Relaxed crystal structures

GdSiTe3 (R-3), relaxed in r2SCAN+rVV10:
{"group": "R-3", "cell": {"a": 7.305, "c": 21.78}, "sites": [["Gd", "6c", 0, 0, 0.3325], ["Si", "6c", 0, 0, 0.053], ["Te", "18f", 0.3266, -0.0028, 0.0891]]}

CrGeTe3 (R-3), relaxed in r2SCAN+rVV10:
{"group": "R-3", "cell": {"a": 6.875, "c": 20.771}, "sites": [["Cr", "6c", 0, 0, 0.3342], ["Ge", "6c", 0, 0, 0.0573], ["Te", "18f", 0.37, 0.0029, 0.083]]}

CrAsTe3 (R3m), relaxed in r2SCAN+rVV10:
{"group": "R3m", "cell": {"a": 4.025, "c": 28.313}, "sites": [["Cr", "3a", 0, 0, 0.6121], ["As", "3a", 0, 0, 0.4049], ["Te", "3a", 0, 0, -0.0001], ["Te", "3a", 0, 0, 0.2284], ["Te", "3a", 0, 0, 0.7914]]}

CrAsTe3 (P3m1), relaxed in r2SCAN+rVV10:
{"group": "P3m1", "cell": {"a": 3.998, "c": 9.759}, "sites": [["Cr", "1a", 0, 0, 0.1471], ["As", "1b", "1/3", "2/3", 0.5133], ["Te", "1c", "2/3", "1/3", 0.3081], ["Te", "1b", "1/3", "2/3", -0.0007], ["Te", "1a", 0, 0, 0.6698]]}

GdSiTe3 (C2/m), relaxed in r2SCAN+rVV10:
{"group": "C2/m", "cell": {"a": 7.298, "b": 12.646, "c": 7.784, "beta": 107.93}, "sites": [["Gd", "4g", 0, 0.3331, 0], ["Si", "4i", 0.0515, 0, 0.1557], ["Te", "4i", 0.7583, 0, 0.2621], ["Te", "8j", 0.2503, 0.1639, 0.2627]]}

CrAsTe3 (P21/m), relaxed in r2SCAN+rVV10:
{"group": "P2_1/m", "cell": {"a": 6.924, "b": 3.996, "c": 10.166, "beta": 102.62}, "sites": [["Cr", "2e", 0.1373, 0.25, 0.168], ["As", "2e", 0.6582, 0.75, 0.2039], ["Te", "2e", 0.7728, 0.25, -0.0047], ["Te", "2e", 0.518, 0.25, 0.3387], ["Te", "2e", 0.0367, 0.75, 0.3295]]}

CrAsTe3 (C2/m), relaxed in r2SCAN+rVV10:
{"group": "C2/m", "cell": {"a": 19.921, "b": 3.993, "c": 6.927, "beta": 97.03}, "sites": [["Cr", "4i", 0.8343, 0, 0.9465], ["As", "4i", 0.3527, 0, 0.4474], ["Te", "4i", 0.7475, 0, 0.2245], ["Te", "4i", 0.9205, 0, 0.6527], ["Te", "4i", 0.4151, 0, 0.1283]]}

CrAsTe3 (Pmc21), relaxed in r2SCAN+rVV10:
{"group": "Pmc2_1", "cell": {"a": 3.986, "b": 6.911, "c": 20.02}, "sites": [["Cr", "2a", 0, 0.1709, 0.3331], ["Cr", "2b", 0.5, 1.0041, 0.1665], ["As", "2b", 0.5, 0.6779, 0.3514], ["As", "2a", 0, 0.4944, 0.1482], ["Te", "2a", 0, 0.8615, 0.2474], ["Te", "2b", 0.5, 0.3136, 0.252], ["Te", "2a", 0, 0.4952, 0.4184], ["Te", "2b", 0.5, 0.6785, 0.0813], ["Te", "2b", 0.5, 0.0179, 0.4133], ["Te", "2a", 0, 0.156, 0.0858]]}

CrAsTe3 (R-3m), relaxed in r2SCAN+rVV10:
{"group": "R-3m", "cell": {"a": 4.015, "c": 58.094}, "sites": [["Cr", "6c", 0, 0, 0.0513], ["As", "6c", 0, 0, 0.4454], ["Te", "6c", 0, 0, 0.7454], ["Te", "6c", 0, 0, 0.36], ["Te", "6c", 0, 0, 0.1383]]}

MnSiTe3 (R-3), relaxed in r2SCAN+rVV10:
{"group": "R-3", "cell": {"a": 6.857, "c": 20.706}, "sites": [["Mn", "6c", 0, 0, 0.1659], ["Si", "6c", 0, 0, 0.4446], ["Te", "18f", 0.002, 0.3556, 0.414]]}
